Relaxed structures from a DFT study of the reaction O-H* + TiCl4 → O-TiCl3* + HCl (first ligand exchange) on hydroxylated anatase TiO2(001), with 4.7 terminal OH per nm²

They can include metastable forms and reference structures, such as a clean host or a free molecule. Learned potentials proposed many of the starting structures, and made any amorphous part.

A slab (Cl3H11O78Ti37), relaxed in r2SCAN+rVV10 with the first 63 atoms held:
129
Lattice="11.3252 0 0 0 11.3252 0 0 0 27.5" pbc="T T F"
H 8.209 0.358 6
H 1.219 0.565 6.51
H 5.074 3.08 6.616
O 7.602 0.597 6.709
H 11.316 2.146 6.725
O 0.296 0.587 6.818
O 3.492 0.589 6.821
H 3.692 1.567 6.768
H 7.426 2.144 6.76
O 11.254 3.138 6.788
O 4.137 3.077 6.883
O 7.269 3.125 6.881
O 0.017 5.879 7.621
O 3.733 5.895 7.627
O 7.56 5.909 7.598
O 11.28 9.149 7.622
O 3.805 9.166 7.598
O 7.571 9.197 7.658
Ti 11.31 4.165 8.206
Ti 3.755 10.856 8.22
Ti 7.536 10.867 8.233
Ti 3.772 4.221 8.28
Ti 7.527 4.213 8.252
Ti 11.322 10.812 8.269
Ti -0.001 7.499 8.414
Ti 3.772 7.538 8.405
Ti 7.549 7.511 8.417
O 5.666 11.151 8.643
O 1.909 3.917 8.657
O 9.411 4.004 8.693
O 9.453 11.131 8.65
O 5.644 4.198 8.778
O 5.663 7.532 8.775
O 9.434 7.519 8.785
O 1.884 7.566 8.78
O 1.871 10.9 8.752
O 3.765 3.738 10.233
O 7.541 3.722 10.218
O 11.323 3.737 10.187
O 7.551 11.246 10.197
O 11.315 11.25 10.237
O 3.781 11.277 10.204
O 3.774 7.502 10.328
O 7.546 7.479 10.333
O 11.324 7.494 10.337
Ti 1.874 3.714 10.639
Ti 9.431 3.734 10.633
Ti 5.655 11.305 10.639
Ti 9.438 11.298 10.65
Ti 5.659 3.75 10.664
Ti 1.887 7.501 10.727
Ti 5.658 7.518 10.728
Ti 9.437 7.509 10.728
Ti 1.89 11.271 10.658
O 1.876 1.839 11.058
O 5.665 1.846 11.059
O 9.434 1.844 11.06
O 1.883 5.615 11.093
O 5.657 5.631 11.125
O 9.435 5.617 11.103
O 1.894 9.389 11.119
O 5.66 9.404 11.093
O 9.427 9.398 11.096
O 5.649 11.287 12.602
O 9.422 11.301 12.638
O 1.867 3.722 12.666
O 5.66 3.723 12.697
O 9.433 3.729 12.674
O 1.907 7.499 12.688
O 5.645 7.522 12.693
O 9.407 7.506 12.689
O 1.877 11.296 12.659
Ti 1.888 9.415 13.032
Ti 5.648 9.41 13.027
Ti 9.402 9.424 13.02
Ti 5.653 1.826 13.083
Ti 1.871 1.863 13.116
Ti 9.43 1.877 13.103
Ti 1.907 5.601 13.108
Ti 5.663 5.593 13.119
Ti 9.408 5.609 13.127
O 3.768 9.437 13.432
O 7.526 9.413 13.421
O 11.312 9.363 13.369
O 3.756 1.839 13.528
O 7.552 1.82 13.517
O 11.306 1.804 13.542
O 3.777 5.626 13.536
O 0.004 5.617 13.552
O 7.538 5.632 13.555
O 5.663 1.404 14.964
O 1.872 9.403 14.978
O 9.419 9.45 14.956
O 5.647 9.454 14.991
O 1.874 1.77 15.104
O 9.411 1.781 15.119
O 1.906 5.786 15.069
O 5.643 5.826 15.086
O 9.436 5.776 15.075
Ti 11.305 9.328 15.251
Ti 3.762 9.436 15.349
Ti 7.535 9.415 15.348
Ti 3.78 1.427 15.5
Ti 7.536 1.406 15.489
Ti 11.308 1.504 15.529
Ti 0.012 5.83 15.485
Ti 3.787 6.077 15.522
Ti 7.551 6.06 15.557
O 11.26 7.649 15.844
O 11.315 11.125 15.892
O 3.749 7.758 16.097
O 7.557 7.782 16.119
O 3.697 11.06 16.147
O 7.596 11.064 16.14
O 11.294 4.016 16.184
O 4.116 2.51 16.857
O 7.126 2.526 16.879
H 3.954 3.491 16.996
O 3.749 5.03 17.033
O 7.551 5.077 17.003
H 6.179 2.517 17.123
H 7.489 4.088 17.081
O 11.311 1.885 17.456
H 3.12 5.221 17.745
Ti 0.106 3.789 17.977
H 0.151 1.166 18.074
Cl 0.623 6.073 18.068
Cl 1.919 3.271 19.202
Cl 9.592 3.813 19.17

A slab (Cl3H11O78Ti37), relaxed in r2SCAN+rVV10 with the first 63 atoms held:
129
Lattice="11.3252 0 0 0 11.3252 0 0 0 27.5" pbc="T T F"
H 8.209 0.358 6
H 1.219 0.565 6.51
H 5.074 3.08 6.616
O 7.602 0.597 6.709
H 11.316 2.146 6.725
O 0.296 0.587 6.818
O 3.492 0.589 6.821
H 3.692 1.567 6.768
H 7.426 2.144 6.76
O 11.254 3.138 6.788
O 4.137 3.077 6.883
O 7.269 3.125 6.881
O 0.017 5.879 7.621
O 3.733 5.895 7.627
O 7.56 5.909 7.598
O 11.28 9.149 7.622
O 3.805 9.166 7.598
O 7.571 9.197 7.658
Ti 11.31 4.165 8.206
Ti 3.755 10.856 8.22
Ti 7.536 10.867 8.233
Ti 3.772 4.221 8.28
Ti 7.527 4.213 8.252
Ti 11.322 10.812 8.269
Ti -0.001 7.499 8.414
Ti 3.772 7.538 8.405
Ti 7.549 7.511 8.417
O 9.453 11.131 8.65
O 5.666 11.151 8.643
O 1.91 3.917 8.657
O 9.411 4.004 8.693
O 5.644 4.198 8.778
O 5.663 7.532 8.775
O 9.434 7.519 8.785
O 1.884 7.566 8.78
O 1.871 10.9 8.752
O 3.765 3.738 10.233
O 7.541 3.722 10.218
O 11.323 3.737 10.187
O 7.551 11.246 10.197
O 11.315 11.25 10.237
O 3.781 11.277 10.204
O 3.774 7.502 10.328
O 7.546 7.479 10.333
O 11.324 7.494 10.337
Ti 1.874 3.714 10.639
Ti 9.431 3.734 10.633
Ti 5.655 11.305 10.639
Ti 9.438 11.298 10.65
Ti 5.659 3.75 10.664
Ti 1.887 7.501 10.727
Ti 5.658 7.518 10.728
Ti 9.437 7.51 10.728
Ti 1.89 11.271 10.658
O 1.876 1.839 11.058
O 5.665 1.846 11.06
O 9.434 1.844 11.06
O 1.883 5.615 11.093
O 5.657 5.632 11.125
O 9.435 5.617 11.103
O 1.894 9.389 11.119
O 5.66 9.404 11.093
O 9.427 9.398 11.096
O 5.654 11.287 12.603
O 9.427 11.301 12.638
O 1.872 3.722 12.665
O 5.665 3.723 12.697
O 9.438 3.729 12.674
O 1.912 7.499 12.689
O 5.649 7.522 12.692
O 9.413 7.506 12.689
O 1.882 11.296 12.659
Ti 1.894 9.416 13.031
Ti 5.654 9.41 13.027
Ti 9.408 9.426 13.02
Ti 5.655 1.826 13.084
Ti 1.873 1.863 13.116
Ti 9.433 1.878 13.103
Ti 1.913 5.602 13.107
Ti 5.667 5.593 13.119
Ti 9.414 5.61 13.127
O 3.772 9.437 13.432
O 7.531 9.412 13.421
O 11.316 9.363 13.369
O 3.76 1.838 13.529
O 7.557 1.82 13.517
O 11.311 1.804 13.542
O 3.781 5.625 13.537
O 0.008 5.617 13.553
O 7.542 5.632 13.554
O 5.667 1.408 14.965
O 1.877 9.404 14.977
O 5.651 9.453 14.991
O 9.424 9.452 14.956
O 1.878 1.77 15.104
O 9.416 1.781 15.119
O 1.91 5.787 15.069
O 5.647 5.828 15.086
O 9.44 5.778 15.074
Ti 11.308 9.329 15.251
Ti 3.765 9.436 15.348
Ti 7.539 9.415 15.347
Ti 3.784 1.427 15.501
Ti 7.542 1.407 15.489
Ti 11.313 1.503 15.53
Ti 0.016 5.832 15.485
Ti 3.792 6.077 15.522
Ti 7.555 6.061 15.556
O 11.264 7.651 15.846
O 11.32 11.125 15.894
O 3.752 7.758 16.097
O 7.561 7.783 16.119
O 3.703 11.06 16.147
O 7.599 11.064 16.138
O 11.295 4.021 16.186
O 4.116 2.509 16.858
O 7.136 2.526 16.881
H 3.958 3.49 16.999
O 3.757 5.031 17.033
O 7.557 5.077 17.001
H 6.191 2.515 17.132
H 7.497 4.088 17.08
O 11.316 1.889 17.455
H 3.136 5.226 17.751
Ti 0.112 3.795 17.979
H 0.155 1.172 18.075
Cl 0.629 6.077 18.073
Cl 1.921 3.273 19.207
Cl 9.596 3.819 19.171

A slab (Cl3H11O78Ti37), relaxed in r2SCAN+rVV10 with the first 63 atoms held:
129
Lattice="11.3252 0 0 0 11.3252 0 0 0 27.5" pbc="T T F"
H 8.209 0.358 6
H 1.219 0.565 6.51
H 5.074 3.08 6.616
O 7.602 0.597 6.709
H 11.316 2.146 6.725
O 0.296 0.587 6.818
O 3.492 0.589 6.821
H 3.692 1.567 6.768
H 7.426 2.144 6.76
O 11.254 3.138 6.788
O 4.137 3.077 6.883
O 7.269 3.125 6.881
O 0.017 5.879 7.621
O 3.733 5.895 7.627
O 7.56 5.909 7.598
O 11.28 9.149 7.622
O 3.805 9.166 7.598
O 7.571 9.197 7.658
Ti 11.31 4.165 8.206
Ti 3.755 10.856 8.22
Ti 7.536 10.867 8.233
Ti 3.772 4.221 8.28
Ti 7.527 4.213 8.252
Ti 11.322 10.812 8.269
Ti -0.001 7.499 8.414
Ti 3.772 7.538 8.405
Ti 7.549 7.511 8.417
O 9.453 11.131 8.65
O 5.666 11.151 8.643
O 1.91 3.917 8.657
O 9.411 4.004 8.693
O 5.644 4.198 8.778
O 5.663 7.532 8.775
O 9.434 7.519 8.785
O 1.884 7.566 8.78
O 1.871 10.9 8.752
O 3.765 3.738 10.233
O 7.541 3.722 10.218
O 11.323 3.737 10.187
O 7.551 11.246 10.197
O 11.315 11.25 10.237
O 3.781 11.277 10.204
O 3.774 7.502 10.328
O 7.546 7.479 10.333
O 11.324 7.494 10.337
Ti 1.874 3.714 10.639
Ti 9.431 3.734 10.633
Ti 5.655 11.305 10.639
Ti 9.438 11.298 10.65
Ti 5.659 3.75 10.664
Ti 1.887 7.501 10.727
Ti 5.658 7.518 10.728
Ti 9.437 7.51 10.728
Ti 1.89 11.271 10.658
O 1.876 1.839 11.058
O 5.665 1.846 11.06
O 9.434 1.844 11.06
O 1.883 5.615 11.093
O 5.657 5.632 11.125
O 9.435 5.617 11.103
O 1.894 9.389 11.119
O 5.66 9.404 11.093
O 9.427 9.398 11.096
O 5.663 11.294 12.624
O 9.428 11.291 12.633
O 1.881 3.72 12.671
O 5.667 3.726 12.694
O 9.426 3.724 12.678
O 1.897 7.509 12.673
O 5.652 7.517 12.696
O 9.425 7.507 12.686
O 1.887 11.29 12.655
Ti 1.89 9.409 13.037
Ti 5.653 9.416 13.029
Ti 9.425 9.415 13.024
Ti 5.659 1.843 13.109
Ti 1.892 1.855 13.107
Ti 9.433 1.859 13.095
Ti 1.884 5.603 13.092
Ti 5.658 5.597 13.124
Ti 9.434 5.597 13.117
O 3.773 9.42 13.432
O 7.543 9.384 13.422
O 11.318 9.373 13.414
O 3.769 1.82 13.546
O 7.554 1.816 13.53
O 11.32 1.804 13.522
O 3.773 5.613 13.538
O 11.323 5.603 13.513
O 7.54 5.615 13.578
O 5.678 1.597 15.043
O 1.882 6.006 15.006
O 1.88 9.4 14.986
O 5.661 9.458 14.982
O 9.428 9.451 14.973
O 1.864 1.72 15.083
O 9.441 1.684 15.064
O 5.629 5.818 15.109
O 9.461 5.86 15.072
Ti 7.544 9.393 15.339
Ti 11.317 9.401 15.32
Ti 3.771 9.433 15.353
Ti 0.001 1.432 15.501
Ti 3.778 1.439 15.547
Ti 7.552 1.403 15.515
Ti 7.55 6.048 15.547
Ti 0.006 6.105 15.485
Ti 3.77 6.101 15.497
O 3.795 7.779 16.123
O 7.543 7.772 16.12
O 11.275 7.79 16.131
O 0.014 11.083 16.057
O 3.741 11.06 16.146
O 7.56 11.072 16.117
O 0.248 5.012 16.889
O 3.451 4.991 16.927
O 7.548 2.444 17.036
O 3.866 2.454 16.971
H 3.81 3.447 17.044
O 7.592 5.018 16.96
O 11.212 2.299 17.14
H 7.57 4.031 17.092
H 2.523 4.974 17.217
H 10.905 4.806 17.559
H 7.403 2.018 17.89
Ti 10.839 2.062 18.821
Cl 9.425 0.385 19.048
Cl 9.882 3.939 19.508
Cl 1.373 1.678 19.901
